Relaxed crystal structures

Pt3Cu2B (P4332), relaxed in r2SCAN:
{"group": "P4_332", "cell": {"a": 6.762}, "sites": [["Pt", "12d", 0.125, 0.3055, 0.9445], ["Cu", "8c", 0.3102, 0.3102, 0.3102], ["B", "4b", 0.625, 0.625, 0.625]]}

Ir2CuB2 (C2), relaxed in r2SCAN:
{"group": "C2", "cell": {"a": 8.663, "b": 6.305, "c": 6.413, "beta": 128.16}, "sites": [["Ir", "4c", 0.3614, 0, 0.7325], ["Ir", "4c", 0.1196, 0.2331, 0.7726], ["B", "4c", 0.321, 0.0019, 0.0219], ["B", "4c", 0.8034, 0.2544, 0.4863], ["Cu", "4c", 0.1887, 0.0658, 0.2219]]}

RhIrCu2B2 (Cc), relaxed in r2SCAN:
{"group": "Cc", "cell": {"a": 6.496, "b": 9.888, "c": 5.368, "beta": 126.83}, "sites": [["Ir", "4a", 0.9844, 0.2391, 0.9688], ["Rh", "4a", 0.0238, 0.5119, 0.0451], ["Cu", "4a", 1.0053, 0.9901, 0.1745], ["Cu", "4a", 0.8371, 0.7591, 0.84], ["B", "4a", 0.2868, 0.8931, 0.6202], ["B", "4a", 0.6693, 0.8545, 0.39]]}

IrPd12Pt12Cu7 (Pm-3m), relaxed in r2SCAN:
{"group": "Pm-3m", "cell": {"a": 7.715}, "sites": [["Ir", "1a", 0, 0, 0], ["Cu", "1b", 0.5, 0.5, 0.5], ["Cu", "3c", 0, 0.5, 0.5], ["Cu", "3d", 0.5, 0, 0], ["Pt", "12i", 0, 0.2509, 0.2509], ["Pd", "12j", 0.5, 0.2502, 0.2502]]}

Pd6Cu4Au6B (Im-3m), relaxed in r2SCAN:
{"group": "Im-3m", "cell": {"a": 7.96}, "sites": [["B", "2a", 0, 0, 0], ["Cu", "8c", 0.25, 0.25, 0.25], ["Au", "12d", 0.25, 0, 0.5], ["Pd", "12e", 0.2561, 0, 0]]}

IrPd6Pt18Cu7 (R32), relaxed in r2SCAN:
{"group": "R32", "cell": {"a": 10.949, "c": 13.367}, "sites": [["Ir", "3a", 0, 0, 0], ["Cu", "3b", 0, 0, 0.5], ["Cu", "9e", 0.5017, 0, 0.5], ["Cu", "9e", 0.7489, 0, 0.5], ["Pt", "9e", 0.2474, 0, 0.5], ["Pt", "9d", 0.5017, 0, 0], ["Pt", "9d", 0.2497, 0, 0], ["Pt", "9d", 0.7502, 0, 0], ["Pt", "18f", 0.0855, 0.1678, 0.1663], ["Pd", "18f", 0.1669, 0.0846, 0.3356]]}

Pd6Pt19Cu7 (R32), relaxed in r2SCAN:
{"group": "R32", "cell": {"a": 10.957, "c": 13.378}, "sites": [["Pt", "3a", 0, 0, 0], ["Cu", "3b", 0, 0, 0.5], ["Cu", "9e", 0.5013, 0, 0.5], ["Cu", "9e", 0.7494, 0, 0.5], ["Pt", "9e", 0.247, 0, 0.5], ["Pt", "9d", 0.5017, 0, 0], ["Pt", "9d", 0.2514, 0, 0], ["Pt", "9d", 0.7483, 0, 0], ["Pt", "18f", 0.0867, 0.1691, 0.1672], ["Pd", "18f", 0.1667, 0.0845, 0.3356]]}

OsPd12Pt12Cu7 (Pm-3m), relaxed in revTPSS:
{"group": "Pm-3m", "cell": {"a": 7.661}, "sites": [["Os", "1a", 0, 0, 0], ["Cu", "1b", 0.5, 0.5, 0.5], ["Cu", "3c", 0, 0.5, 0.5], ["Cu", "3d", 0.5, 0, 0], ["Pt", "12i", 0, 0.2504, 0.2504], ["Pd", "12j", 0.5, 0.2503, 0.2503]]}

IrPd4Pt19Cu8 (Cmmm), relaxed in r2SCAN:
{"group": "Cmmm", "cell": {"a": 10.947, "b": 10.847, "c": 7.744}, "sites": [["Ir", "2a", 0, 0, 0], ["Pt", "2b", 0.5, 0, 0], ["Pd", "4g", 0.2492, 0, 0], ["Cu", "4i", 0, 0.2503, 0], ["Cu", "4e", 0.25, 0.25, 0], ["Cu", "2d", 0, 0, 0.5], ["Cu", "2c", 0.5, 0, 0.5], ["Cu", "4h", 0.2483, 0, 0.5], ["Pd", "4j", 0, 0.2491, 0.5], ["Pt", "4f", 0.25, 0.25, 0.5], ["Pt", "16r", 0.124, 0.1248, 0.2467], ["Pt", "16r", 0.3747, 0.125, 0.2507]]}

IrPd12Cu7Au12 (Pm-3m), relaxed in r2SCAN:
{"group": "Pm-3m", "cell": {"a": 7.861}, "sites": [["Ir", "1a", 0, 0, 0], ["Cu", "1b", 0.5, 0.5, 0.5], ["Cu", "3c", 0, 0.5, 0.5], ["Cu", "3d", 0.5, 0, 0], ["Pd", "12i", 0, 0.2469, 0.2469], ["Au", "12j", 0.5, 0.2456, 0.2456]]}

IrPd12Pt12Cu7 (P4/mmm), relaxed in r2SCAN:
{"group": "P4/mmm", "cell": {"a": 7.721, "c": 7.696}, "sites": [["Ir", "1a", 0, 0, 0], ["Cu", "1b", 0, 0, 0.5], ["Cu", "1c", 0.5, 0.5, 0], ["Cu", "1d", 0.5, 0.5, 0.5], ["Cu", "2e", 0, 0.5, 0.5], ["Cu", "2f", 0, 0.5, 0], ["Pt", "4j", 0.2485, 0.2485, 0], ["Pt", "8t", 0.2517, 0.5, 0.2482], ["Pd", "4k", 0.2524, 0.2524, 0.5], ["Pd", "8s", 0.2518, 0, 0.2527]]}

IrPt20Cu7Au4 (P4/mmm), relaxed in r2SCAN:
{"group": "P4/mmm", "cell": {"a": 7.771, "c": 7.828}, "sites": [["Ir", "1a", 0, 0, 0], ["Cu", "1b", 0, 0, 0.5], ["Cu", "1c", 0.5, 0.5, 0], ["Cu", "1d", 0.5, 0.5, 0.5], ["Cu", "2e", 0, 0.5, 0.5], ["Cu", "2f", 0, 0.5, 0], ["Pt", "4j", 0.2492, 0.2492, 0], ["Pt", "8t", 0.2511, 0.5, 0.2433], ["Au", "4k", 0.2514, 0.2514, 0.5], ["Pt", "8s", 0.2517, 0, 0.2462]]}
